Relaxed structures from a DFT study of these cases:
- tricarbonyl(trimethylenemethane)ruthenium adsorbed on a full inhibitor layer of bis(dimethylamino)dimethylsilane (bound by SiMe2(NMe2)2 + H* → SiC4H12N* + C2H7N; 1.7 per nm²) on amorphous HfO2 with 6.7 OH per nm²
- the reaction Ru(tmm)(CO)3 → Ru(tmm)(CO)2* + CO (Ru(tmm)(CO)3 = tricarbonyl(trimethylenemethane)ruthenium) at a full inhibitor layer of bis(dimethylamino)dimethylsilane (bound by SiMe2(NMe2)2 + H* → SiC4H12N* + C2H7N; 1.7 per nm²) on amorphous HfO2 with 6.7 OH per nm²
- the reaction O-H* + Ru(tmm)(CO)3 → O-Ru(CO)3(tmm·H)* (Ru(tmm)(CO)3 = tricarbonyl(trimethylenemethane)ruthenium) at a full inhibitor layer of bis(dimethylamino)dimethylsilane (bound by SiMe2(NMe2)2 + H* → SiC4H12N* + C2H7N; 1.7 per nm²) on amorphous HfO2 with 6.7 OH per nm²
- the reaction [C4H12NSi]* + Ru(tmm)(CO)3 → [C4H12NSi]Ru(tmm)(CO)2* + CO (Ru(tmm)(CO)3 = tricarbonyl(trimethylenemethane)ruthenium) at a full inhibitor layer of bis(dimethylamino)dimethylsilane (bound by SiMe2(NMe2)2 + H* → SiC4H12N* + C2H7N; 1.7 per nm²) on amorphous HfO2 with 6.7 OH per nm²
- tricarbonyl(trimethylenemethane)ruthenium adsorbed on a full inhibitor layer of bis(dimethylamino)dimethylsilane (bound by SiMe2(NMe2)2 + H* → SiC4H12N* + C2H7N; 1.7 per nm²), less one molecule per cell, on amorphous HfO2 with 6.7 OH per nm²
- the reaction O-H* + Ru(tmm)(CO)3 → O-Ru(CO)3(tmm·H)* (Ru(tmm)(CO)3 = tricarbonyl(trimethylenemethane)ruthenium) at a full inhibitor layer of bis(dimethylamino)dimethylsilane (bound by SiMe2(NMe2)2 + H* → SiC4H12N* + C2H7N; 1.7 per nm²), less one molecule per cell, on amorphous HfO2 with 6.7 OH per nm²
- the reaction Ru(tmm)(CO)3 → Ru(tmm)(CO)2* + CO (Ru(tmm)(CO)3 = tricarbonyl(trimethylenemethane)ruthenium) at a full inhibitor layer of bis(dimethylamino)dimethylsilane (bound by SiMe2(NMe2)2 + H* → SiC4H12N* + C2H7N; 1.7 per nm²), less one molecule per cell, on amorphous HfO2 with 6.7 OH per nm²
- the reaction [C4H12NSi]* + Ru(tmm)(CO)3 → [C4H12NSi]Ru(tmm)(CO)2* + CO (Ru(tmm)(CO)3 = tricarbonyl(trimethylenemethane)ruthenium) at a full inhibitor layer of bis(dimethylamino)dimethylsilane (bound by SiMe2(NMe2)2 + H* → SiC4H12N* + C2H7N; 1.7 per nm²), less one molecule per cell, on amorphous HfO2 with 6.7 OH per nm²

They can include metastable forms and reference structures, such as a clean host or a free molecule. Learned potentials proposed many of the starting structures, and made any amorphous part.

A slab (C11H31Hf28NO66RuSi), relaxed in r2SCAN+rVV10 with the first 49 atoms held:
139
Lattice="11.0452 0 0 -0.3012 10.8186 0 0 0 30" pbc="T T F"
H 3.936 6.808 6
O 4.147 7.473 6.655
H 0.503 1.544 7.021
H 2.618 3.776 7.005
O 1.034 0.885 7.479
O 1.971 3.436 7.627
H 6.892 8.544 7.691
O 1.544 9.102 7.87
O 9.528 8.735 8.066
Hf 3.057 7.979 8.209
H 4.377 10.627 8.22
O 2.018 6.307 8.3
O 4.565 9.685 8.312
O 6.901 8.257 8.61
Hf -0.088 9.996 8.559
O 10.165 4.413 8.75
Hf 2.333 1.742 8.914
O 4.261 1.958 8.916
Hf 1.026 4.792 8.981
H 6.879 6.044 8.958
O 9.872 0.572 9.287
O 6.962 5.309 9.578
O 7.571 2.533 9.751
Hf 8.725 8.243 9.782
O 1.72 0.124 9.932
Hf 5.617 9.168 10.042
O 1.548 3.061 10.13
Hf 8.717 4.309 10.109
O 3.958 7.954 10.117
Hf 5.618 2.347 10.356
O 9.403 6.454 10.389
O 10.53 9.066 10.431
O 5.564 0.263 10.567
Hf 8.797 1.012 10.78
O 7.66 9.826 10.836
O 0.983 5.385 10.872
O 5.046 4.194 10.951
O 6.887 7.56 10.973
O 9.74 2.813 11.216
Hf 6.206 5.764 11.69
O 1.466 8.172 11.661
Hf 0.733 10.249 11.7
Hf -0.152 6.857 11.828
Hf 0.517 3.438 11.92
O 7.726 4.499 11.956
O 4.279 2.079 12.061
O 6.846 1.814 12.203
Hf 3.387 7.977 12.179
O 5.192 9.052 12.168
O 9.969 0.161 12.254
O 0.99 1.481 12.349
O 4.175 6.113 12.333
O 2.796 10.166 12.542
Hf 5.168 0.304 12.636
O 10.298 5.038 12.597
Hf 7.38 8.709 12.749
Hf 4.028 3.997 12.775
O 9.404 8.091 12.786
O 2.084 3.887 13.158
O 6.74 6.891 13.47
O 6.687 10.462 13.515
Hf 7.481 3.125 13.614
O 5.778 4.256 13.608
O 0.455 9.904 13.728
O 0.388 6.872 13.92
Hf 10.79 1.06 13.988
O 8.861 1.717 14.232
O -0.074 3.154 14.231
O 3.019 8.111 14.245
O 4.399 0.203 14.503
Hf 10.221 5.151 14.583
Hf 10.155 8.59 14.737
Hf 2.262 10.082 14.744
O 8.279 4.699 14.805
O 7.953 8.768 14.837
H 5.795 4.885 14.912
O 3.201 5.205 15.016
O 1.56 1.224 15.101
O 6.569 1.878 15.105
Hf 7.924 0.149 15.173
Hf 1.861 3.325 15.152
O 3.893 2.865 15.258
Hf 7.417 6.702 15.371
Hf 1.928 6.803 15.378
O 9.645 10.513 15.395
O 9.456 6.84 15.626
O 0.743 5.054 15.822
O 5.876 5.322 15.839
O 0.987 8.614 15.865
Hf 4.934 1.328 16.094
O 3.167 10.609 16.681
O 6.182 10.647 16.663
Hf 4.19 4.643 16.782
O 6.592 7.697 16.919
H 6.068 9.703 16.892
O 2.327 3.614 17.248
O 2.96 6.445 17.176
O 8.728 1.55 17.297
H 5.98 7.192 17.471
H 2.63 10.57 17.479
H 1.185 0.939 17.567
O 4.977 2.774 17.591
H 1.65 4.232 17.552
H -0.267 9.6 17.75
H 7.774 4.178 17.819
H 3.153 6.925 17.984
C 9.334 1.255 18.232
H 8.106 5.856 18.283
H 5.317 2.879 18.535
O 4.991 5.445 18.485
C 1.308 0.936 18.646
C 7.821 4.87 18.665
C -0.17 9.656 18.826
H 1.962 1.703 19.043
H 8.624 4.552 19.335
H 10.593 8.773 19.387
C 0.821 10.531 19.37
Si 6.168 5.022 19.515
Ru 10.4 0.749 19.714
H 7.634 2.572 20.128
N 5.712 3.407 20.084
H 3.692 3.955 20.275
C 10.454 2.449 20.594
H 6.528 7.23 20.555
H 6.348 1.497 20.68
H 4.052 2.279 20.719
C 6.703 2.533 20.692
C 4.423 3.31 20.765
C 0.805 10.668 20.794
C 8.711 10.758 20.76
C 6.258 6.236 20.924
O 10.528 3.463 21.121
H 1.755 0.585 21.254
H 5.297 6.325 21.436
H 0.556 9.805 21.399
O 7.906 10.235 21.383
H 6.921 2.797 21.737
H 7.008 5.944 21.663
H 4.49 3.596 21.824

A slab (C11H31Hf28NO66RuSi), relaxed in r2SCAN+rVV10 with the first 49 atoms held:
139
Lattice="11.0452 0 0 -0.3012 10.8186 0 0 0 30" pbc="T T F"
H 3.936 6.808 6
O 4.147 7.473 6.655
H 0.503 1.544 7.021
H 2.618 3.776 7.005
O 1.034 0.885 7.479
O 1.971 3.436 7.627
H 6.892 8.544 7.691
O 1.544 9.102 7.87
O 9.528 8.735 8.066
Hf 3.057 7.979 8.209
H 4.377 10.627 8.22
O 2.018 6.307 8.3
O 4.565 9.685 8.312
O 6.901 8.257 8.61
Hf -0.088 9.996 8.559
O 10.165 4.413 8.75
Hf 2.333 1.742 8.914
O 4.261 1.958 8.916
Hf 1.026 4.792 8.981
H 6.879 6.044 8.958
O 9.872 0.572 9.287
O 6.962 5.309 9.578
O 7.571 2.533 9.751
Hf 8.725 8.243 9.782
O 1.72 0.124 9.932
Hf 5.617 9.168 10.042
O 1.548 3.061 10.13
Hf 8.717 4.309 10.109
O 3.958 7.954 10.117
Hf 5.618 2.347 10.356
O 9.403 6.454 10.389
O 10.53 9.066 10.431
O 5.564 0.263 10.567
Hf 8.797 1.012 10.78
O 7.66 9.826 10.836
O 0.983 5.385 10.872
O 5.046 4.194 10.951
O 6.887 7.56 10.973
O 9.74 2.813 11.216
Hf 6.206 5.764 11.69
O 1.466 8.172 11.661
Hf 0.733 10.249 11.7
Hf -0.152 6.857 11.828
Hf 0.517 3.438 11.92
O 7.726 4.499 11.956
O 4.279 2.079 12.061
O 6.846 1.814 12.203
Hf 3.387 7.977 12.179
O 5.192 9.052 12.168
O 9.954 0.164 12.268
O 0.983 1.476 12.338
O 4.176 6.115 12.334
O 2.795 10.181 12.55
Hf 5.152 0.3 12.637
O 10.29 5.043 12.592
Hf 7.382 8.701 12.74
Hf 4.033 3.993 12.787
O 9.407 8.093 12.789
O 2.087 3.901 13.153
O 6.741 6.89 13.465
O 6.693 10.462 13.486
Hf 7.487 3.129 13.604
O 5.79 4.265 13.608
O 0.451 9.907 13.729
O 0.393 6.871 13.915
Hf 10.789 1.063 13.99
O -0.066 3.157 14.189
O 3.019 8.112 14.242
O 8.864 1.727 14.264
O 4.448 0.122 14.535
Hf 10.23 5.149 14.577
Hf 10.157 8.596 14.739
O 8.287 4.702 14.813
O 7.946 8.768 14.832
Hf 2.257 10.091 14.757
H 5.806 4.895 14.907
O 3.215 5.212 15.02
Hf 7.911 0.139 15.138
O 1.574 1.222 15.063
O 6.565 1.875 15.08
Hf 1.859 3.319 15.141
O 3.891 2.853 15.182
Hf 7.434 6.703 15.369
Hf 1.932 6.8 15.366
O 9.631 10.517 15.41
O 9.472 6.842 15.62
O 0.754 5.046 15.812
O 5.886 5.336 15.833
O 0.994 8.619 15.856
Hf 4.919 1.363 16.074
O 3.092 10.725 16.713
O 6.255 10.736 16.723
Hf 4.204 4.677 16.79
O 6.686 7.65 16.974
H 6.146 9.811 17.012
O 10.611 2.365 17.096
O 2.371 3.592 17.228
O 2.952 6.458 17.179
H 2.749 0.037 17.418
O 5.019 2.83 17.536
H 6.1 7.138 17.548
H 1.688 4.19 17.556
H 7.621 4.292 17.728
H 0.075 9.506 17.808
C 10.967 1.805 18.033
H 3.144 6.951 17.978
H 8.018 2.622 18.117
H 5.608 2.988 18.353
O 5.011 5.47 18.486
C 7.828 3.608 18.555
H 8.885 10.215 18.659
C 0.444 9.651 18.815
H 1.446 9.28 18.998
H 8.741 3.937 19.069
H 7.772 6.599 19.303
N 6.675 3.536 19.454
Ru 0.375 0.894 19.643
C 9.331 10.352 19.637
C 2.216 1.409 19.775
Si 5.869 5.075 19.803
O 3.326 1.657 19.895
C 10.582 9.719 19.917
H 7.099 1.569 20.037
C 7.139 6.389 20.169
H 6.655 7.33 20.445
C 6.87 2.537 20.499
H 8.644 10.53 20.456
C 10.756 2.252 20.809
H 7.785 6.092 21
H 5.961 2.421 21.086
H 4.042 3.993 21.077
H 7.697 2.789 21.175
C 0.129 10.069 21.17
C 4.745 4.808 21.262
H 4.161 5.716 21.433
H 1.127 9.709 21.393
O 10.363 3.041 21.54
H 10.53 10.244 22.023
H 5.29 4.588 22.183

A slab (C4H25Hf28NO63Si), relaxed in r2SCAN+rVV10 with the first 49 atoms held:
122
Lattice="11.0452 0 0 -0.3012 10.8186 0 0 0 30" pbc="T T F"
H 3.936 6.808 6
O 4.147 7.473 6.655
H 0.503 1.544 7.021
H 2.618 3.776 7.005
O 1.034 0.885 7.479
O 1.971 3.436 7.627
H 6.892 8.544 7.691
O 1.544 9.102 7.87
O 9.528 8.735 8.066
Hf 3.057 7.979 8.209
H 4.377 10.627 8.22
O 2.018 6.307 8.3
O 4.565 9.685 8.312
O 6.901 8.257 8.61
Hf -0.088 9.996 8.559
O 10.165 4.413 8.75
Hf 2.333 1.742 8.914
O 4.261 1.958 8.916
Hf 1.026 4.792 8.981
H 6.879 6.044 8.958
O 9.872 0.572 9.287
O 6.962 5.309 9.578
O 7.571 2.533 9.751
Hf 8.725 8.243 9.782
O 1.72 0.124 9.932
Hf 5.617 9.168 10.042
O 1.548 3.061 10.13
Hf 8.717 4.309 10.109
O 3.958 7.954 10.117
Hf 5.618 2.347 10.356
O 9.403 6.454 10.389
O 10.53 9.066 10.431
O 5.564 0.263 10.567
Hf 8.797 1.012 10.78
O 7.66 9.826 10.836
O 0.983 5.385 10.872
O 5.046 4.194 10.951
O 6.887 7.56 10.973
O 9.74 2.813 11.216
Hf 6.206 5.764 11.69
O 1.466 8.172 11.661
Hf 0.733 10.249 11.7
Hf -0.152 6.857 11.828
Hf 0.517 3.438 11.92
O 7.726 4.499 11.956
O 4.279 2.079 12.061
O 6.846 1.814 12.203
Hf 3.387 7.977 12.179
O 5.192 9.052 12.168
O 9.958 0.163 12.263
O 0.983 1.479 12.341
O 4.175 6.114 12.331
O 2.795 10.177 12.546
Hf 5.152 0.299 12.636
O 10.298 5.04 12.599
Hf 7.388 8.703 12.74
Hf 4.03 3.997 12.778
O 9.411 8.092 12.791
O 2.086 3.888 13.155
O 6.745 6.888 13.466
O 6.693 10.461 13.484
Hf 7.485 3.129 13.606
O 5.784 4.261 13.606
O 0.454 9.905 13.731
O 0.393 6.872 13.923
Hf 10.791 1.063 13.991
O -0.069 3.156 14.228
O 3.018 8.109 14.243
O 8.865 1.729 14.257
O 4.435 0.141 14.529
Hf 10.226 5.156 14.584
O 8.283 4.704 14.803
Hf 10.161 8.599 14.752
O 7.95 8.77 14.827
Hf 2.255 10.087 14.761
H 5.797 4.893 14.906
O 3.207 5.201 15.018
Hf 7.913 0.135 15.136
O 1.573 1.226 15.071
O 6.569 1.874 15.086
Hf 1.864 3.324 15.149
O 3.902 2.859 15.229
Hf 7.418 6.707 15.367
Hf 1.934 6.802 15.377
O 9.631 10.523 15.396
O 9.457 6.845 15.624
O 0.748 5.05 15.824
O 5.877 5.331 15.833
O 0.999 8.617 15.867
Hf 4.933 1.342 16.084
O 3.114 10.693 16.709
O 6.242 10.703 16.696
Hf 4.201 4.645 16.787
O 6.584 7.721 16.9
H 6.142 9.764 16.954
O 2.35 3.589 17.239
O 2.976 6.439 17.179
H 2.498 10.781 17.442
H 5.967 7.221 17.451
O 5.013 2.789 17.57
H 1.672 4.19 17.571
H 7.879 4.341 17.694
H 3.153 6.927 17.986
H 8.131 6.023 18.202
H 5.422 2.895 18.491
O 5.032 5.43 18.485
C 7.905 5.013 18.558
H 8.737 4.716 19.201
Si 6.271 5.039 19.453
H 7.889 2.6 19.78
N 5.949 3.38 19.989
H 3.944 3.836 20.415
H 6.709 1.483 20.469
C 7.036 2.528 20.453
H 6.55 7.221 20.566
H 4.408 2.164 20.751
C 4.746 3.204 20.799
C 6.331 6.205 20.905
H 5.376 6.232 21.433
H 7.37 2.786 21.469
H 7.106 5.922 21.622
H 4.916 3.456 21.855

A slab (C11H31Hf28NO66RuSi), relaxed in r2SCAN+rVV10 with the first 49 atoms held:
139
Lattice="11.0452 0 0 -0.3012 10.8186 0 0 0 30" pbc="T T F"
H 3.936 6.808 6
O 4.147 7.473 6.655
H 0.503 1.544 7.021
H 2.618 3.776 7.005
O 1.034 0.885 7.479
O 1.971 3.436 7.627
H 6.892 8.544 7.691
O 1.544 9.102 7.87
O 9.528 8.735 8.066
Hf 3.057 7.979 8.209
H 4.377 10.627 8.22
O 2.018 6.307 8.3
O 4.565 9.685 8.312
O 6.901 8.257 8.61
Hf -0.088 9.996 8.559
O 10.165 4.413 8.75
Hf 2.333 1.742 8.914
O 4.261 1.958 8.916
Hf 1.026 4.792 8.981
H 6.879 6.044 8.958
O 9.872 0.572 9.287
O 6.962 5.309 9.578
O 7.571 2.533 9.751
Hf 8.725 8.243 9.782
O 1.72 0.124 9.932
Hf 5.617 9.168 10.042
O 1.548 3.061 10.13
Hf 8.717 4.309 10.109
O 3.958 7.954 10.117
Hf 5.618 2.347 10.356
O 9.403 6.454 10.389
O 10.53 9.066 10.431
O 5.564 0.263 10.567
Hf 8.797 1.012 10.78
O 7.66 9.826 10.836
O 0.983 5.385 10.872
O 5.046 4.194 10.951
O 6.887 7.56 10.973
O 9.74 2.813 11.216
Hf 6.206 5.764 11.69
O 1.466 8.172 11.661
Hf 0.733 10.249 11.7
Hf -0.152 6.857 11.828
Hf 0.517 3.438 11.92
O 7.726 4.499 11.956
O 4.279 2.079 12.061
O 6.846 1.814 12.203
Hf 3.387 7.977 12.179
O 5.192 9.052 12.168
O 9.977 0.156 12.242
O 0.994 1.479 12.337
O 4.175 6.115 12.334
O 2.795 10.17 12.538
Hf 5.197 0.31 12.631
O 10.303 5.044 12.601
Hf 4.027 3.992 12.778
O 9.402 8.092 12.796
Hf 7.385 8.71 12.754
O 2.083 3.884 13.16
O 6.74 6.888 13.471
O 6.699 10.462 13.52
Hf 7.481 3.126 13.613
O 5.778 4.256 13.609
O 0.457 9.877 13.736
O 0.379 6.893 13.944
Hf 10.791 1.054 13.971
O 8.86 1.71 14.222
O -0.082 3.145 14.223
O 2.98 8.118 14.244
O 4.406 0.227 14.478
Hf 10.214 5.151 14.584
Hf 2.282 10.115 14.71
O 8.277 4.671 14.817
Hf 10.138 8.582 14.764
H 5.794 4.844 14.938
O 7.955 8.766 14.851
O 3.209 5.203 15.013
O 1.564 1.221 15.068
O 6.572 1.884 15.102
Hf 7.926 0.142 15.202
Hf 1.854 3.313 15.155
O 3.887 2.866 15.258
Hf 7.383 6.691 15.372
Hf 1.951 6.765 15.375
O 9.652 10.523 15.367
O 9.424 6.818 15.618
O 0.749 5.04 15.797
O 5.878 5.281 15.863
O 0.986 8.625 15.956
Hf 4.935 1.334 16.092
O 3.149 10.628 16.636
O 6.137 10.644 16.641
Hf 4.186 4.62 16.813
O 6.442 7.726 16.816
H 6.045 9.698 16.882
C 8.961 1.761 16.956
O 3.015 6.45 17.145
O 2.329 3.572 17.245
O 9.637 2.551 17.389
H 5.816 7.237 17.365
H 2.522 10.581 17.363
O 5.03 2.77 17.579
H 1.644 4.122 17.649
H 7.931 4.721 17.919
C 9.592 9.044 17.934
H 3.003 6.923 17.982
Ru 0.356 8.6 18.141
O 8.517 9.441 18.083
C 0.183 6.737 18.321
H 1.797 0.544 18.43
H 5.479 2.893 18.482
O 4.939 5.376 18.54
H 7.902 6.383 18.53
O 0.083 5.644 18.681
H 3.147 9.274 18.718
C 7.807 5.332 18.819
C 0.791 10.701 18.921
H 0.184 0.39 19.229
C 2.329 8.811 19.259
H 8.638 5.111 19.491
Si 6.133 5.069 19.588
C 1.233 9.606 19.723
H 8.027 2.864 19.841
H 2.605 7.954 19.868
N 5.987 3.347 19.986
H 6.973 1.512 20.274
C 0.162 8.834 20.287
C 7.15 2.584 20.422
H 3.927 3.528 20.361
H 4.582 1.906 20.609
H 10.305 9.348 20.598
C 4.789 2.973 20.737
H 0.404 7.939 20.847
H 6.012 7.181 20.852
C 5.922 6.123 21.11
H 7.378 2.739 21.486
H 4.939 5.977 21.563
H 4.895 3.172 21.811
H 6.679 5.902 21.868

A slab (C10H31Hf28NO65RuSi), relaxed in r2SCAN+rVV10 with the first 49 atoms held:
137
Lattice="11.0452 0 0 -0.3012 10.8186 0 0 0 30" pbc="T T F"
H 3.936 6.808 6
O 4.147 7.473 6.655
H 0.503 1.544 7.021
H 2.618 3.776 7.005
O 1.034 0.885 7.479
O 1.971 3.436 7.627
H 6.892 8.544 7.691
O 1.544 9.102 7.87
O 9.528 8.735 8.066
Hf 3.057 7.979 8.209
H 4.377 10.627 8.22
O 2.018 6.307 8.3
O 4.565 9.685 8.312
O 6.901 8.257 8.61
Hf -0.088 9.996 8.559
O 10.165 4.413 8.75
Hf 2.333 1.742 8.914
O 4.261 1.958 8.916
Hf 1.026 4.792 8.981
H 6.879 6.044 8.958
O 9.872 0.572 9.287
O 6.962 5.309 9.578
O 7.571 2.533 9.751
Hf 8.725 8.243 9.782
O 1.72 0.124 9.932
Hf 5.617 9.168 10.042
O 1.548 3.061 10.13
Hf 8.717 4.309 10.109
O 3.958 7.954 10.117
Hf 5.618 2.347 10.356
O 9.403 6.454 10.389
O 10.53 9.066 10.431
O 5.564 0.263 10.567
Hf 8.797 1.012 10.78
O 7.66 9.826 10.836
O 0.983 5.385 10.872
O 5.046 4.194 10.951
O 6.887 7.56 10.973
O 9.74 2.813 11.216
Hf 6.206 5.764 11.69
O 1.466 8.172 11.661
Hf 0.733 10.249 11.7
Hf -0.152 6.857 11.828
Hf 0.517 3.438 11.92
O 7.726 4.499 11.956
O 4.279 2.079 12.061
O 6.846 1.814 12.203
Hf 3.387 7.977 12.179
O 5.192 9.052 12.168
O 9.968 0.163 12.255
O 0.991 1.478 12.34
O 4.173 6.116 12.335
O 2.795 10.176 12.539
Hf 5.178 0.308 12.626
O 10.302 5.046 12.599
Hf 7.388 8.7 12.745
Hf 4.029 3.99 12.782
O 9.405 8.091 12.799
O 2.083 3.904 13.157
O 6.73 6.892 13.462
O 6.699 10.46 13.495
Hf 7.489 3.127 13.61
O 5.787 4.259 13.595
O 0.457 9.883 13.741
O 0.387 6.893 13.946
Hf 10.79 1.059 13.986
O -0.073 3.15 14.215
O 2.981 8.123 14.249
O 8.861 1.72 14.255
O 4.424 0.202 14.488
Hf 10.225 5.154 14.582
Hf 2.284 10.116 14.723
O 8.283 4.686 14.805
Hf 10.138 8.593 14.771
O 7.947 8.764 14.841
H 5.792 4.848 14.906
O 3.218 5.222 15.024
O 1.571 1.224 15.071
O 6.575 1.886 15.095
Hf 1.864 3.318 15.148
Hf 7.911 0.133 15.155
O 3.894 2.872 15.206
Hf 7.4 6.683 15.363
Hf 1.95 6.769 15.385
O 9.63 10.531 15.375
O 9.438 6.821 15.616
O 0.755 5.039 15.802
O 5.881 5.282 15.833
O 0.988 8.637 15.958
Hf 4.93 1.362 16.082
O 3.167 10.645 16.644
O 6.202 10.728 16.684
Hf 4.205 4.652 16.822
O 6.561 7.644 16.896
H 6.119 9.813 17.009
O 2.355 3.575 17.228
O 2.996 6.443 17.177
H 7.577 4.256 17.383
H 2.562 10.605 17.389
H 5.986 7.136 17.485
O 5.003 2.79 17.574
H 1.669 4.127 17.626
H 8.102 2.62 17.752
C 9.563 9.118 17.921
H 2.966 6.946 17.996
Ru 0.312 8.62 18.131
O 8.506 9.553 18.078
C 7.923 3.61 18.191
H 5.703 2.953 18.308
C 0.05 6.769 18.299
H 1.779 0.546 18.411
O 5.087 5.412 18.483
H 8.875 3.992 18.578
O -0.145 5.683 18.642
H 3.11 9.266 18.729
C 0.767 10.718 18.913
H 7.977 6.531 19.004
H 0.162 0.417 19.208
N 6.898 3.507 19.236
C 2.282 8.81 19.263
Si 6.108 5.034 19.687
C 1.191 9.62 19.718
H 7.485 1.574 19.805
C 7.393 6.364 19.912
H 2.548 7.96 19.884
H 6.929 7.32 20.17
C 7.303 2.552 20.264
C 0.108 8.858 20.274
H 10.254 9.379 20.581
H 8.089 6.1 20.714
H 8.228 2.858 20.774
H 0.341 7.962 20.837
H 6.518 2.436 21.01
H 4.48 3.884 21.16
C 5.161 4.733 21.261
H 4.553 5.613 21.482
H 5.808 4.553 22.122

A slab (C4H25Hf28NO63Si), relaxed in r2SCAN+rVV10 with the first 49 atoms held:
122
Lattice="11.0452 0 0 -0.3012 10.8186 0 0 0 30" pbc="T T F"
H 3.936 6.808 6
O 4.147 7.473 6.655
H 0.503 1.544 7.021
H 2.618 3.776 7.005
O 1.034 0.885 7.479
O 1.971 3.436 7.627
H 6.892 8.544 7.691
O 1.544 9.102 7.87
O 9.528 8.735 8.066
Hf 3.057 7.979 8.209
H 4.377 10.627 8.22
O 2.018 6.307 8.3
O 4.565 9.685 8.312
O 6.901 8.257 8.61
Hf -0.088 9.996 8.559
O 10.165 4.413 8.75
Hf 2.333 1.742 8.914
O 4.261 1.958 8.916
Hf 1.026 4.792 8.981
H 6.879 6.044 8.958
O 9.872 0.572 9.287
O 6.962 5.309 9.578
O 7.571 2.533 9.751
Hf 8.725 8.243 9.782
O 1.72 0.124 9.932
Hf 5.617 9.168 10.042
O 1.548 3.061 10.13
Hf 8.717 4.309 10.109
O 3.958 7.954 10.117
Hf 5.618 2.347 10.356
O 9.403 6.454 10.389
O 10.53 9.066 10.431
O 5.564 0.263 10.567
Hf 8.797 1.012 10.78
O 7.66 9.826 10.836
O 0.983 5.385 10.872
O 5.046 4.194 10.951
O 6.887 7.56 10.973
O 9.74 2.813 11.216
Hf 6.206 5.764 11.69
O 1.466 8.172 11.661
Hf 0.733 10.249 11.7
Hf -0.152 6.857 11.828
Hf 0.517 3.438 11.92
O 7.726 4.499 11.956
O 4.279 2.079 12.061
O 6.846 1.814 12.203
Hf 3.387 7.977 12.179
O 5.192 9.052 12.168
O 9.959 0.164 12.263
O 0.984 1.479 12.341
O 4.174 6.114 12.333
O 2.795 10.178 12.549
Hf 5.153 0.299 12.636
O 10.296 5.039 12.596
Hf 7.387 8.699 12.741
Hf 4.03 3.997 12.779
O 9.41 8.092 12.795
O 2.085 3.892 13.155
O 6.739 6.889 13.464
O 6.695 10.46 13.484
Hf 7.485 3.129 13.605
O 5.784 4.259 13.604
O 0.454 9.905 13.731
O 0.396 6.869 13.92
Hf 10.791 1.062 13.99
O -0.07 3.156 14.223
O 3.019 8.11 14.244
O 8.864 1.729 14.262
O 4.441 0.138 14.531
Hf 10.23 5.154 14.581
O 8.285 4.704 14.81
Hf 10.164 8.599 14.755
O 7.943 8.765 14.836
Hf 2.257 10.088 14.76
H 5.794 4.898 14.902
O 3.207 5.203 15.02
Hf 7.912 0.134 15.136
O 1.569 1.225 15.073
O 6.569 1.873 15.085
Hf 1.864 3.325 15.147
O 3.896 2.855 15.219
Hf 7.433 6.704 15.367
Hf 1.934 6.801 15.375
O 9.629 10.522 15.396
O 9.469 6.841 15.623
O 0.75 5.045 15.824
O 5.875 5.337 15.826
O 0.997 8.619 15.864
Hf 4.928 1.354 16.083
O 3.115 10.702 16.709
O 6.252 10.724 16.713
Hf 4.203 4.66 16.793
O 6.681 7.637 16.977
H 6.151 9.802 17.013
O 2.368 3.577 17.233
O 2.963 6.448 17.179
H 2.503 10.789 17.444
H 6.086 7.125 17.542
O 5.049 2.816 17.559
H 1.693 4.161 17.599
H 7.552 4.558 17.551
H 8.216 2.957 17.84
H 3.149 6.945 17.978
H 5.725 2.993 18.293
C 7.926 3.893 18.331
O 5.02 5.454 18.483
H 8.823 4.339 18.782
N 6.873 3.64 19.316
H 7.63 6.793 19.426
H 7.628 1.754 19.844
Si 5.905 5.05 19.777
C 7.314 2.686 20.326
C 7.011 6.467 20.264
H 6.419 7.329 20.581
H 8.166 3.058 20.912
H 4.24 3.627 20.928
H 6.5 2.453 21.011
H 7.67 6.196 21.093
C 4.807 4.525 21.187
H 4.085 5.319 21.39
H 5.354 4.333 22.112
